Relaxed surfaces of SnV16S24 (P-1)

Miller indices refer to the conventional cell with roughly a = 6.9 Å, b = 6.9 Å, c = 18.2 Å, alpha = 84.8°, beta = 86.9°, gamma = 120.0°. A slab's termination, or an adsorbate's site, needn't be the most stable one. Unless it was free, the lattice is the bulk crystal's, which may come from another functional.

A (102) slab (72 S, 3 Sn and 48 V atoms), relaxed in r2SCAN:
123
Lattice="6.9071 0 0 1.5876 20.5094 0 0 0 28.3006" pbc="T T F"
S 3.468 10.281 7.164
S 6.801 10.275 7.154
S 1.674 4.039 7.384
S 5.134 4.042 7.382
S 1.625 18.095 7.369
S 5.097 18.083 7.372
S 1.729 0.738 7.77
S 5.196 0.729 7.784
S 3.375 7.23 7.828
S 6.902 7.232 7.81
S 1.644 14.813 7.751
S 5.09 14.812 7.763
V 3.451 2.379 7.896
V 6.9 2.396 7.906
V 5.138 8.824 7.936
V 3.355 16.429 7.934
V 6.828 16.421 7.893
V 1.684 8.961 7.982
Sn 5.135 11.901 8.631
V 3.404 5.032 8.9
V 6.861 5.011 8.904
V 6.819 19.042 8.903
V 3.355 19.068 8.903
V 1.743 1.223 10.136
V 5.196 1.24 10.135
S 3.445 2.891 10.114
S 6.905 2.892 10.122
S 5.14 9.346 10.133
V 1.651 15.146 10.061
V 5.093 15.197 10.111
S 3.352 16.88 10.12
S 6.835 16.877 10.098
V 3.396 7.683 10.187
V 6.887 7.689 10.152
S 1.687 9.36 10.165
S 1.69 5.854 10.449
S 1.628 19.946 10.445
S 5.082 19.945 10.44
S 5.132 5.893 10.463
S 3.394 13.538 10.49
S 6.809 13.537 10.503
S 1.705 1.217 12.625
S 5.157 1.22 12.625
S 3.412 7.588 12.601
S 6.889 7.583 12.581
S 1.653 15.247 12.615
S 5.112 15.278 12.628
V 3.4 13.413 12.918
V 6.823 13.39 12.944
V 1.702 5.909 12.997
S 1.664 11.799 13.002
S 5.107 11.793 12.973
S 3.33 18.293 13.047
S 6.774 18.297 13.031
V 1.566 19.922 12.951
V 5.025 19.943 12.955
S 3.45 4.293 13.084
S 6.863 4.293 13.081
V 5.152 5.97 13.075
V 3.388 16.124 14.134
V 6.845 16.161 14.141
V 3.426 2.103 14.16
V 6.884 2.14 14.167
Sn 1.682 9.133 14.15
V 5.119 12.295 15.227
S 3.408 13.971 15.22
S 6.822 13.971 15.218
S 1.701 6.464 15.299
S 5.164 6.471 15.33
V 1.662 12.355 15.305
V 6.834 18.83 15.346
V 3.385 18.852 15.35
S 1.622 20.48 15.254
S 5.085 20.476 15.271
V 3.448 4.874 15.358
V 6.871 4.851 15.384
S 1.711 3.017 15.686
S 5.16 2.986 15.674
S 3.382 10.681 15.722
S 6.859 10.676 15.701
S 1.659 17.047 15.677
S 5.115 17.044 15.677
S 3.462 4.728 17.799
S 6.877 4.727 17.813
S 5.139 12.373 17.839
S 1.674 12.41 17.853
S 3.323 18.828 17.856
S 6.777 18.829 17.861
S 1.677 8.906 18.137
V 6.874 10.582 18.116
S 3.436 1.389 18.203
S 6.919 1.385 18.181
V 1.713 3.12 18.24
V 5.178 3.068 18.191
S 5.132 8.92 18.169
V 3.385 10.576 18.151
S 3.366 15.373 18.179
S 6.826 15.375 18.188
V 1.621 17.042 18.165
V 5.075 17.025 18.166
V 6.868 13.234 19.402
V 3.41 13.254 19.398
V 1.597 19.706 19.399
V 5.04 19.733 19.398
Sn 5.138 6.362 19.673
V 1.68 9.305 20.32
V 3.443 1.844 20.409
V 6.916 1.837 20.367
V 5.133 9.44 20.366
V 3.371 15.87 20.396
V 6.819 15.887 20.405
S 5.181 3.453 20.539
S 3.369 11.034 20.492
S 6.896 11.036 20.474
S 1.635 17.527 20.532
S 5.076 17.536 20.517
S 1.719 3.452 20.551
S 1.738 0.17 20.932
S 5.174 0.182 20.929
S 1.69 14.227 20.918
S 5.137 14.223 20.919
S 3.47 7.99 21.148
S 6.804 7.985 21.139

A (101) slab (48 S, 2 Sn and 32 V atoms, net moment 1.5 μB), relaxed in r2SCAN with the first 41 atoms held:
82
Lattice="6.9071 0 0 -1.8423 18.4217 0 0 0 28.4733" pbc="T T F"
S 1.685 10.461 11.588
S 5.145 10.504 11.595
V 1.753 0.018 11.936
V 5.243 0.037 11.904
S 0.018 7.473 12.088
S 3.461 7.471 12.068
V 1.782 3.013 12.259
V 5.224 2.965 12.265
S 1.662 16.934 12.429
S 5.104 16.91 12.416
V 1.767 5.911 12.621
V 5.224 5.94 12.62
S -0.015 12.737 13.097
S 3.411 12.742 13.112
S 0.05 4.299 13.466
S 3.5 4.308 13.466
S 1.757 1.233 13.935
S 5.246 1.23 13.94
V 1.704 11.252 13.995
V 5.152 11.327 14.039
Sn 1.682 14.685 14.237
V -1.787 18.044 14.434
S -0.04 9.718 14.533
S 3.45 9.716 14.538
V 1.66 18.119 14.478
S 1.706 6.641 15.008
S 5.157 6.649 15.007
S -0.047 16.628 15.361
S 3.379 16.634 15.376
V -0.017 5.009 15.854
V 3.44 5.038 15.852
S 1.702 12.436 16.045
S 5.167 12.46 16.057
V 3.425 7.936 16.214
V -0.017 7.984 16.209
S 1.745 3.477 16.405
S 5.188 3.476 16.385
V 3.454 10.931 16.537
V -0.037 10.911 16.57
S 0.062 0.445 16.879
S 3.522 0.488 16.885
S -0.112 13.695 7.091
S 3.495 13.715 7.107
Sn 5.16 15.386 8.104
V 5.143 12.469 8.303
V 1.691 12.669 8.332
S 0.018 10.965 8.656
S 3.365 10.961 8.669
S 1.688 7.799 9.15
S 5.147 7.818 9.153
V 3.471 6.344 10.101
V -0.001 6.358 10.113
S 5.149 13.686 10.242
V -0.03 9.167 10.348
V 3.407 9.158 10.345
S 1.689 13.72 10.286
S 1.745 4.741 10.503
S 5.21 4.732 10.519
V -0.01 12.098 10.749
V 3.393 12.107 10.778
S 0.042 1.578 11.02
S 3.505 1.561 11.026
S 1.702 9.379 17.44
S 5.165 9.362 17.443
V -0.032 17.27 17.699
V 3.366 17.273 17.718
S 0.002 6.214 17.943
S 3.463 6.215 17.967
V 1.788 1.756 18.138
V 5.254 1.792 18.142
S 1.677 15.704 18.321
S 5.118 15.735 18.31
V 1.749 4.609 18.368
V 5.202 4.595 18.356
S 3.526 3.145 19.313
S 0.065 3.154 19.319
S 1.784 0.014 19.8
S 5.243 0.013 19.826
V 1.67 16.795 20.288
V 5.125 16.779 20.293
S 3.402 15.943 21.499
S -0.061 15.967 21.517

A (1-10) slab (48 S, 2 Sn and 32 V atoms, net moment 1.6 μB), relaxed in r2SCAN with the first 29 atoms held:
82
Lattice="6.8907 0 0 2.6313 18.0169 0 0 0 25.6766" pbc="T T F"
V 4.7 3.271 11.159
V 8.039 9.069 11.212
V 1.621 3.143 11.348
V 1.387 6.083 11.292
V 4.416 14.756 11.326
V 4.65 11.816 11.383
V 4.888 8.83 11.463
V 8.227 14.628 11.515
S 6.618 4.565 12.298
S 3.126 4.719 12.256
S 6.407 10.429 12.327
S 3.002 10.239 12.396
S 6.311 15.8 12.435
S 2.844 16.142 12.408
S 1.462 1.724 13.242
S 4.871 2.047 13.252
S 4.755 7.405 13.328
S 1.288 7.609 13.261
S 8.081 13.121 13.371
S 4.566 13.232 13.363
V 2.978 3.294 14.161
V 6.301 8.982 14.199
V 6.527 6.07 14.256
V 2.661 14.71 14.257
Sn 6.037 17.899 14.318
V 6.781 3.071 14.379
V 3.14 8.8 14.437
V 2.915 11.711 14.38
V 6.464 14.487 14.475
S 1.345 2.438 7.116
S 4.905 1.995 7.162
S 1.294 7.562 7.376
S 4.612 7.787 7.352
S 4.566 13.284 7.406
S 7.842 13.539 7.404
Sn 6.734 0.37 8.056
V 3.23 2.972 8.434
V 6.476 3.356 8.407
V 3.017 6.318 8.421
V 2.843 9.022 8.424
V 6.277 12.006 8.533
V 6.456 8.648 8.577
V 2.907 14.385 8.597
V 6.133 14.606 8.641
S 4.706 4.705 9.118
S 7.968 10.421 9.18
S 1.442 4.658 9.326
S 4.445 16.064 9.298
S 4.703 10.317 9.413
S 8.011 15.884 9.424
S 3.163 1.697 10.296
S 6.627 1.965 10.26
S 6.47 7.383 10.432
S 3.013 7.661 10.369
S 2.856 13.115 10.461
S 6.302 13.322 10.524
S 4.873 4.537 15.2
S 1.402 4.715 15.223
S 4.733 10.442 15.235
S 8.157 10.184 15.298
S 4.526 15.806 15.352
S 8.01 16.123 15.378
S 3.137 1.943 16.234
S 6.724 1.719 16.341
S 6.463 7.524 16.257
S 2.851 13.176 16.302
S 3.182 7.447 16.472
S 6.443 13.159 16.583
V 5.049 3.134 17.099
V 1.299 3.418 17.089
V 4.839 5.862 17.136
V 4.722 9.19 17.104
V 8.129 11.551 17.245
V 1.42 8.842 17.254
V 4.628 14.605 17.286
V 7.944 14.862 17.291
S 3.263 4.357 18.184
S 6.53 4.588 18.255
S 6.555 10.062 18.338
S 2.98 10.303 18.276
S 6.321 15.777 18.41
S 2.829 15.163 18.628

A (1-21) slab (96 S, 4 Sn and 64 V atoms), relaxed in r2SCAN:
164
Lattice="11.8982 0 0 -3.8366 18.7161 0 0 0 27.0933" pbc="T T F"
S 6.4 14.016 7.125
S 6.889 2.677 7.194
S 0.434 14.071 7.233
S 0.863 2.457 7.251
S 3.5 8.205 7.354
S 9.452 8.178 7.356
S 3.879 16.306 7.408
S 4.147 4.688 7.626
S -2.012 16.463 7.572
S 10.149 4.701 7.664
S 1.12 10.625 7.771
S 7.104 10.616 7.773
V 8.174 15.057 8.029
V 2.287 15.063 8.104
V -0.513 9.084 8.209
V 5.472 9.081 8.193
V 2.595 3.255 8.314
V 8.572 3.294 8.323
V -0.367 12.27 8.624
V 5.584 12.268 8.633
Sn -3.492 18.602 8.564
V 2.819 6.376 8.688
V 8.767 6.369 8.724
S -2.53 13.403 8.978
S 3.42 13.383 8.975
V 5.207 15.067 8.993
S 3.753 1.57 9.105
S 9.683 1.568 9.119
S 0.68 7.409 9.09
S 6.631 7.407 9.114
V 5.564 3.178 9.201
V -0.779 15.07 9.189
V -0.357 3.196 9.265
V 2.351 9.133 9.354
V 8.314 9.133 9.352
S 7.21 16.289 9.631
S 1.294 16.236 9.696
S 4.471 10.346 9.837
S -1.485 10.357 9.849
S 1.648 4.484 9.909
S 7.596 4.468 9.923
S 0.363 13.241 10.621
S 6.334 13.309 10.637
S 0.684 1.466 10.713
S 3.539 7.343 10.718
S 9.493 7.358 10.727
S 6.6 1.553 10.754
V 2.472 14.428 10.966
V 8.518 14.516 11
V -0.228 8.458 11.075
V 5.704 8.492 11.073
V 2.828 2.483 11.16
V 8.759 2.52 11.181
S 4.296 15.945 11.175
S -1.635 16.009 11.241
S 10.571 4.025 11.402
S 4.588 4.062 11.391
S 1.466 10.067 11.416
S 7.42 10.084 11.412
V 8.597 5.39 11.945
V -0.534 11.387 11.923
V 5.427 11.384 11.872
V 2.642 5.401 11.973
Sn 2.267 17.719 11.978
S 6.56 6.698 12.349
S -2.556 12.707 12.277
S 3.388 12.685 12.308
S 3.715 0.721 12.427
S 9.601 0.718 12.426
S 0.608 6.682 12.363
V -0.857 14.276 12.624
V 5.11 14.26 12.617
V 11.345 2.212 12.743
V 2.329 8.284 12.709
V 8.258 8.305 12.722
V 5.44 2.306 12.76
S 1.371 15.277 12.949
S 7.317 15.256 12.945
S 1.691 3.438 13.135
S -1.438 9.412 13.1
S 4.513 9.423 13.089
S 7.642 3.493 13.194
S 6.313 12.394 13.903
S 3.495 6.476 13.997
S 9.443 6.465 14.008
S 0.366 12.45 13.961
S 0.686 0.61 14.148
S 6.638 0.632 14.151
V 8.515 13.582 14.336
V -0.272 7.604 14.388
V 5.698 7.583 14.374
V 2.61 13.675 14.353
V 2.914 1.612 14.472
V 8.845 1.627 14.48
S 1.449 9.205 14.733
S 7.395 9.189 14.747
S -1.658 15.167 14.67
S 4.355 15.17 14.671
S 4.613 3.18 14.819
S 10.567 3.203 14.789
V -0.584 10.487 15.124
Sn 7.852 16.884 15.119
V 2.591 4.501 15.174
V 8.529 4.503 15.224
V 5.358 10.498 15.151
S 0.591 5.821 15.681
S 6.536 5.803 15.684
S 9.367 11.825 15.706
S 3.385 11.862 15.694
V -0.771 13.404 15.937
V 5.196 13.367 15.916
S -0.144 18.595 15.856
S 5.823 18.658 15.921
V 2.285 7.429 16.022
V 8.252 7.396 16.024
V 5.438 1.371 16.097
V 11.483 1.46 16.131
S 7.355 14.334 16.343
S -1.482 8.544 16.378
S 4.462 8.53 16.369
S 1.373 14.422 16.384
S 1.695 2.647 16.475
S 7.621 2.579 16.46
S 3.542 5.53 17.247
S 0.409 11.404 17.187
S 6.36 11.42 17.174
S 9.484 5.542 17.259
S -3.073 18.368 17.4
S 2.908 18.314 17.465
V -0.294 6.755 17.742
V 5.642 6.755 17.744
V 2.414 12.692 17.832
V 2.836 0.818 17.908
V 8.391 12.71 17.896
S 1.377 8.479 18.006
S 7.324 8.481 17.982
S -1.696 14.317 17.991
S 4.272 14.32 17.978
V 8.749 0.821 18.104
S 4.587 2.485 18.119
S 10.535 2.504 18.122
V -0.762 9.512 18.408
V 5.188 9.519 18.373
V 2.424 3.618 18.473
V 8.371 3.62 18.464
Sn 1.712 16.001 18.533
V -0.538 12.633 18.783
V 5.383 12.594 18.774
V 2.569 6.804 18.887
V 8.484 6.806 18.903
V 11.669 0.825 18.993
V 5.781 0.831 19.067
S 0.937 5.262 19.325
S 6.852 5.271 19.324
S 3.807 11.186 19.432
S -2.09 11.2 19.471
S 0.233 18.142 19.525
S -1.443 7.682 19.743
S 4.503 7.709 19.741
S 6.239 18.297 19.689
S 1.195 13.43 19.846
S 1.623 1.817 19.864
S 7.066 13.211 19.903
S 7.555 1.871 19.972

A (010) slab (48 S, 2 Sn and 32 V atoms), relaxed in r2SCAN with the first 34 atoms held:
82
Lattice="6.867 0 0 -0.996 18.1808 0 0 0 26.8359" pbc="T T F"
V 3.824 2.531 11.173
S 5.463 9.507 11.153
S 2.102 9.703 11.159
V 0.285 5.248 11.475
S 5.347 0.84 11.825
S 1.954 1.15 11.884
V 3.598 7.998 11.861
V 0.524 8.185 12.015
S 2.185 15 11.97
S 5.633 15.343 12.036
V 3.809 10.863 12.393
S 2 6.461 12.695
S 5.517 6.656 12.724
V 0.262 13.707 12.702
V 4.093 13.814 12.927
S 0.208 3.498 13.209
S 3.691 3.644 13.281
S 5.564 12.106 13.555
S 2.18 12.252 13.627
V 5.162 1.937 13.909
V 2.126 2.043 14.134
S 3.738 9.095 14.112
S 0.388 9.289 14.141
V 5.446 4.888 14.443
S 3.622 0.407 14.8
V 1.864 7.566 14.821
S 0.203 0.751 14.866
V 5.657 7.752 14.975
S 0.434 14.601 14.952
S 3.908 14.911 15.01
V 2.103 10.503 15.361
S 0.286 6.048 15.677
S 3.792 6.243 15.683
V 5.431 13.219 15.663
S 3.493 4.155 7.288
S 0.219 4.43 7.293
S 3.803 10.043 8.129
S 0.194 9.817 8.167
V 1.742 2.921 8.317
V 5.464 3.121 8.302
V 1.927 5.513 8.605
S 0.091 1.35 8.74
S 3.634 1.548 8.9
S 3.843 15.243 8.913
V 5.308 8.417 9.032
S 0.547 15.615 8.972
V 2.142 8.762 9.075
V 5.494 11.122 9.454
S 3.605 6.916 9.653
S 0.338 7.018 9.739
V 2.046 14.017 9.925
V 5.75 14.406 9.995
Sn 2.367 17.229 10.225
S 5.391 4.106 10.34
S 1.934 3.918 10.374
S 0.291 12.561 10.442
S 3.916 12.609 10.617
V 0.087 2.335 10.929
V 2.301 13.416 15.907
S 5.34 3.142 16.218
S 2.097 3.19 16.394
S 3.864 11.645 16.496
S 0.454 11.833 16.462
Sn 5.893 16.702 16.61
V 3.506 1.344 16.841
V 0.342 1.734 16.911
S 2.05 8.733 17.097
S 5.651 8.834 17.183
V 3.761 4.628 17.382
V 0.246 6.989 17.761
V 3.948 7.333 17.804
S 1.842 0.135 17.863
S 5.412 0.508 17.922
S 5.621 14.203 17.936
S 2.298 14.401 18.096
V 0.461 10.239 18.231
V 3.791 12.631 18.534
V 0.646 12.83 18.519
S 5.453 5.707 18.707
S 2.194 5.934 18.669
S 2.169 11.321 19.543
S 5.763 11.597 19.548

A (-122) slab (96 S, 4 Sn and 64 V atoms), relaxed in r2SCAN:
164
Lattice="11.8982 0 0 2.0713 18.7715 0 0 0 27.1198" pbc="T T F"
S 7.554 4.592 7.194
S 1.628 4.725 7.186
S 7.071 16.088 7.222
S 13.066 16.28 7.246
S 4.161 2.493 7.417
S 4.539 10.532 7.398
S 10.408 10.59 7.423
S 9.978 2.164 7.623
S 6.853 8.076 7.736
S 3.818 14.028 7.699
S 9.771 14.073 7.677
S 0.936 8.128 7.758
V 11.684 3.596 7.994
V 5.744 3.711 8.142
V 8.522 9.527 8.213
V 2.57 9.653 8.191
V 11.324 15.513 8.321
V 5.393 15.45 8.356
Sn 11.537 0.042 8.571
V 8.391 6.439 8.579
V 2.403 6.473 8.612
V 5.223 12.385 8.745
V 11.15 12.41 8.749
S 10.546 5.289 8.943
S 4.579 5.38 9.01
V 2.785 3.678 9.077
S 1.404 11.343 9.126
S 7.389 11.313 9.078
S 4.263 17.172 9.134
S 10.182 17.21 9.102
V 8.825 3.667 9.185
V 2.421 15.539 9.247
V 8.35 15.609 9.245
V 5.724 9.606 9.368
V 11.57 9.632 9.374
S 0.773 2.442 9.645
S 6.728 2.525 9.725
S 9.53 8.324 9.838
S 3.569 8.391 9.818
S 12.289 14.307 9.926
S 6.37 14.262 9.952
S 1.654 5.449 10.604
S 7.659 5.502 10.639
S 13.248 17.281 10.707
S 4.489 11.394 10.762
S 10.423 11.412 10.761
S 7.33 17.247 10.757
V 11.347 4.233 10.977
V 5.545 4.317 11.01
V 8.271 10.24 11.044
V 2.315 10.249 11.081
V 11.09 16.255 11.146
S 3.713 2.793 11.196
V 5.194 16.289 11.222
S 9.628 2.732 11.269
S 6.535 8.685 11.431
S 12.476 8.698 11.411
S 3.403 14.748 11.426
S 9.323 14.71 11.388
V 2.585 7.393 11.849
V 8.534 7.384 11.906
Sn 5.766 0.995 12.014
V 5.345 13.361 11.999
V 11.304 13.388 11.971
S 4.612 6.071 12.31
S 10.544 6.056 12.275
S 7.396 12.072 12.338
S 1.444 12.074 12.351
S 10.216 18.043 12.409
S 4.331 18.084 12.433
V 2.912 4.496 12.621
V 8.827 4.479 12.638
V 5.678 10.505 12.766
V 11.639 10.488 12.773
V 8.494 16.47 12.757
V 2.583 16.571 12.757
S 0.681 3.523 12.94
S 6.625 3.46 12.985
S 3.492 9.342 13.062
S 9.437 9.346 13.069
S 6.293 15.278 13.201
S 12.243 15.349 13.162
S 7.625 6.317 13.94
S 1.676 6.387 13.902
S 4.477 12.324 14.04
S 10.43 12.319 14.034
S 13.242 18.206 14.117
S 7.288 18.143 14.163
V 5.386 5.095 14.345
V 11.374 5.196 14.345
V 2.292 11.161 14.336
V 8.228 11.178 14.329
V 5.058 17.17 14.481
V 11.041 17.187 14.465
S 3.638 3.582 14.669
S 9.652 3.622 14.694
S 6.525 9.592 14.751
S 12.471 9.594 14.765
S 3.357 15.594 14.792
S 9.323 15.609 14.827
Sn 12.03 1.9 15.088
V 2.624 8.305 15.103
V 8.563 8.278 15.132
V 11.334 14.282 15.196
V 5.384 14.273 15.254
S 4.566 6.918 15.677
S 10.544 6.956 15.714
S 1.434 12.98 15.671
S 7.391 12.968 15.691
S 8.168 0.162 15.833
S 2.185 0.102 15.906
V 2.775 5.377 15.88
V 8.777 5.41 15.957
V 5.654 11.417 16.021
V 11.596 11.426 16.059
V 2.424 17.349 16.092
V 8.52 17.433 16.126
S 0.639 4.419 16.345
S 3.48 10.272 16.34
S 9.444 10.254 16.341
S 6.619 4.385 16.395
S 6.315 16.217 16.498
S 12.208 16.163 16.463
S 1.599 7.404 17.15
S 7.579 7.358 17.176
S 4.4 13.274 17.284
S 10.338 13.342 17.264
S 11.068 0.369 17.377
S 5.125 0.453 17.457
V 8.297 12.034 17.729
V 2.245 12.06 17.735
V 5.548 6.127 17.855
V 11.517 6.057 17.857
V 11.042 17.999 17.917
S 3.706 4.494 17.968
S 9.686 4.455 18
S 6.565 10.323 17.976
S 12.478 10.353 18.024
V 5.184 17.987 18.025
S 3.39 16.286 18.092
S 9.321 16.377 18.159
V 2.746 9.281 18.358
V 8.717 9.255 18.353
Sn 6.259 2.852 18.531
V 5.566 15.193 18.49
V 11.476 15.227 18.523
V 2.576 6.215 18.746
V 8.543 6.153 18.782
V 5.399 12.012 18.911
V 11.346 12.139 18.889
V 2.225 17.955 18.96
V 8.184 18.07 19.109
S 7.033 13.537 19.345
S 4.151 7.638 19.403
S 10.096 7.593 19.425
S 13.014 13.59 19.366
S 7.818 0.73 19.479
S 1.737 0.401 19.685
S 3.43 11.134 19.705
S 9.459 11.076 19.679
S 6.801 5.385 19.856
S 0.898 5.578 19.881
S 6.341 16.94 19.917
S 12.314 17.074 19.909
